Relaxed structures from a DFT study of an O vacancy holding one H in amorphous In-Ga-Zn oxide (In:Ga:Zn = 3:2:1)

They can include metastable forms and reference structures, such as a clean host or a free molecule. Learned potentials proposed many of the starting structures, and made any amorphous part.

A periodic cell (Ga24HIn36O101Zn12, charge +1), relaxed in HSE06:
174
Lattice="12.9878 0 0 0 12.9878 0 0 0 12.9878" pbc="T T T"
O 10.118 11.416 0.033
In 0.244 4.327 0.142
O 0.7 11.744 0.091
Ga 10.309 0.251 0.427
O 9.027 9.075 0.398
O 12.362 9.429 0.72
O 0.694 2.392 0.827
In 2.739 11.922 0.799
O 3.221 5.905 1.035
Ga 0.468 7.994 0.96
O 5.452 0.662 1.172
In 7.406 1.415 1.17
Ga 4.319 4.398 1.163
O 7.85 3.506 1.326
O 10.585 6.692 1.323
O 6.601 7.964 1.443
O 0.192 6.177 1.509
O 11.628 3.986 1.569
In 5.925 10.053 1.577
Ga 12.54 11.151 1.557
In 8.705 7.488 1.694
Zn 9.311 10.459 1.745
O 9.602 1.378 1.813
O 11.716 12.886 1.818
O 5.784 5.177 2.023
O 3.961 10.714 1.97
O 7.59 11.213 2.12
In 11.756 2.051 2.215
In 2.027 2.37 2.393
Ga 11.553 5.598 2.412
O 1.583 8.304 2.386
O 2.744 0.312 2.489
O 4.088 3.11 2.511
O 10.932 10.586 2.747
Ga 7.415 4.502 2.754
In 2.024 6.358 2.827
O 0.87 10.951 2.872
In 4.766 0.736 3.143
In 5.635 7.094 3.125
O 1.753 4.339 3.222
O 7.778 6.223 3.246
O 6.962 1.21 3.498
O 0.356 1.694 3.54
O 8.932 8.47 3.512
O 5.372 9.222 3.607
Zn 9.02 1.698 3.658
Zn 10.844 12.291 3.668
Ga 3.858 10.479 3.825
Ga 0.903 9.314 3.876
Zn 3.738 4.307 4.046
O 3.917 6.302 4.013
O 12.357 8.129 3.991
In 7.409 11.993 4.012
In 1.312 12.726 4.015
O 5.33 11.875 4.147
H 2.751 1.912 4.152
O 10.778 2.511 4.245
O 8.2 3.567 4.19
O 10.95 5.489 4.166
In 10.674 9.188 4.319
O 9.197 12.913 4.504
O 2.698 9.132 4.616
Ga 8.332 7.225 4.832
O 12.356 12.612 4.838
Ga 9.954 4.064 4.918
O 2.926 11.727 4.989
Zn 1.156 4.441 5.084
O 1.236 6.403 5.05
O 4.799 1.359 5.21
O 6.455 7.573 5.299
Ga 6.123 9.422 5.347
Zn 12.269 6.768 5.358
O 7.623 10.427 5.405
In 12.369 1.704 5.52
In 6.657 2.346 5.481
O 0.349 10.11 5.558
O 2.927 3.796 5.737
O 10.545 10.732 5.675
Ga 3.058 1.91 5.758
In 2.92 7.375 5.83
O 1.436 0.938 5.972
O 8.176 5.733 5.991
O 9.529 8.029 6.053
O 12.91 3.62 6.221
Zn 4.684 12.255 6.157
Ga 12.141 11.394 6.254
Zn 9.273 0.195 6.452
O 5.696 3.87 6.514
O 4.905 10.176 6.457
O 8.3 1.896 6.621
In 6.151 5.895 6.65
In 2.08 10.556 6.577
O 10.201 3.883 6.77
O 11.122 0.61 6.876
In 9.062 9.887 6.929
O 4.075 6.179 7.057
O 11.524 6.301 7.071
Ga 11.859 4.531 7.39
O 2.552 8.734 7.404
O 5.908 0.047 7.495
In 9.443 6.246 7.549
In 3.686 4.169 7.642
O 3.358 1.887 7.66
O 0.232 11.678 7.747
O 8.841 11.864 7.826
O 3.083 11.917 7.902
In 1.634 0.454 8.004
Ga 8.905 2.948 8.027
Zn 4.346 9.72 8.215
O 7.423 9.567 8.32
O 0.046 1.762 8.435
O 10.683 9.947 8.376
Ga 11.383 0.924 8.636
In 5.196 1.582 8.732
O 8.546 4.634 8.673
O 6.232 6.22 8.726
In 6.833 11.623 8.667
O 2.112 4.108 9.111
O 7.203 2.341 9.188
O 12.172 4.407 9.196
O 9.425 7.507 9.173
Zn 1.837 8.457 9.209
O 10.105 2.093 9.302
Ga 0.579 3.205 9.412
O 4.765 3.663 9.424
O 0.245 7.409 9.434
Ga 9.822 11.322 9.38
In 11.419 8.369 9.51
Ga 0.014 11.36 9.649
In 6.751 4.399 9.698
O 3.939 8.504 9.678
O 5.096 10.911 9.668
O 11.298 12.414 9.693
Ga 5.066 7.098 9.783
Ga 8.098 8.631 9.756
O 1.633 10.299 9.86
In 3.184 11.966 10.194
O 1.168 12.874 10.168
O 8.065 12.386 10.251
O 4.473 0.674 10.424
Zn 0.025 5.876 10.521
O 6.585 8.061 10.724
O 9.114 10.003 10.655
O 12.207 10.048 10.777
In 8.058 1.432 10.886
In 3.206 4.288 10.881
O 3.952 6.188 10.957
O 0.217 2.752 11.147
In 11.011 3.011 11.127
In 4.861 9.662 11.379
O 8.995 3.266 11.517
O 11.011 7.602 11.503
O 6.434 5.053 11.678
O 1.481 5.296 11.763
Zn 1.221 9.998 11.813
O 11.544 4.95 11.87
O 3.22 10.831 11.997
In 8.133 11.29 12.121
In 0.629 0.863 12.162
O 6.618 2.28 12.217
O 11.411 1.266 12.332
In 10.796 9.521 12.294
In 4.63 1.47 12.371
Ga 10.348 6.232 12.497
Ga 3.05 6.977 12.464
In 6.445 6.978 12.546
O 1.577 8.109 12.46
O 2.711 0.659 12.604
O 3.9 3.445 12.635
Ga 7.756 4.111 12.582
O 6.302 10.559 12.589
O 8.475 0.342 12.698
O 4.595 8.039 12.685
O 8.498 6.014 12.875
